Relaxed surfaces of ZrRa2BaO5 (P4mm)

Miller indices refer to the conventional cell with roughly a = 4.2 Å, c = 9.7 Å. A slab's termination, or an adsorbate's site, needn't be the most stable one. Unless it was free, the lattice is the bulk crystal's, which may come from another functional.

A (001) slab (2 Ba, 10 O, 4 Ra and 2 Zr atoms), relaxed in r2SCAN with the first 8 atoms held:
18
Lattice="4.1878 0 0 0 4.1878 0 0 0 32.546" pbc="T T F"
Zr 0 0 12.745
O 2.094 0 12.74
O 0 2.094 12.74
Ra 2.094 2.094 14.84
O 0 0 14.876
Ra 0 0 17.67
O 2.094 2.094 17.724
O 0 0 20.344
Ra 0.076 0 8.009
O 1.846 2.094 8.207
O 4.185 0 10.614
Ba 2.088 2.094 10.76
Ba 2.094 2.094 20.442
Zr 0 0 22.473
O 2.094 0 22.466
O 0 2.094 22.466
Ra 2.094 2.094 24.534
O 0 0 24.56

A (110) slab (4 Ba, 20 O, 8 Ra and 4 Zr atoms), relaxed in r2SCAN with the first 16 atoms held:
36
Lattice="5.9224 0 0 0 9.71 0 0 0 27.7648" pbc="T T F"
O 0 2.109 12.402
Ra 2.961 2.073 12.402
Ra 0 4.903 12.402
O 2.961 4.958 12.402
O 0 7.577 12.402
Ba 2.961 7.685 12.402
Zr 0 9.689 12.402
O 1.481 9.683 13.882
O 4.442 9.683 13.882
Ra 0 2.073 15.363
O 2.961 2.109 15.363
Ra 2.961 4.903 15.363
O 0 4.958 15.363
O 2.961 7.577 15.363
Ba 0 7.685 15.363
Zr 2.961 9.689 15.363
O 1.153 9.632 8.336
O 3.096 2.026 9.434
Ra 5.876 2.099 9.405
Zr 2.754 9.673 9.448
O 3.171 7.62 9.491
Ba 5.866 7.619 9.503
Ra 2.895 4.898 9.57
O 0.279 4.929 9.763
O 4.633 9.701 10.762
O 1.657 9.672 11.09
O 4.618 9.672 16.675
O 1.672 9.701 17.003
O 3.241 4.929 18.002
Ra 5.856 4.898 18.194
O 0.135 2.026 18.33
O 0.209 7.62 18.274
Ba 2.905 7.619 18.262
Zr 5.715 9.673 18.317
Ra 2.915 2.099 18.359
O 4.115 9.632 19.429

A (100) slab (3 Ba, 15 O, 6 Ra and 3 Zr atoms), relaxed in r2SCAN with the first 9 atoms held:
27
Lattice="4.1878 0 0 0 9.71 0 0 0 26.3894" pbc="T T F"
O 0 2.109 12.148
Ra 0 4.903 12.148
O 0 7.577 12.148
Zr 0 9.689 12.148
O 2.094 9.683 12.148
Ra 2.094 2.073 14.242
O 2.094 4.958 14.242
Ba 2.094 7.685 14.242
O 0 9.683 14.242
O 2.094 9.658 7.878
Zr 0 9.692 8.031
Ra 0 4.914 8.061
O 0 2.059 8.158
O 0 7.575 8.239
O 2.094 4.93 9.77
Ra 2.094 2.049 9.944
Ba 2.094 7.71 9.943
O 0 9.697 10.036
Ra 0 4.866 16.285
Zr 0 9.682 16.445
O 2.094 9.688 16.353
O 0 2.104 16.491
O 0 7.574 16.463
O 2.094 4.951 17.964
Ba 2.094 7.538 18.244
Ra 2.094 2.111 18.342
O 0 9.691 18.489
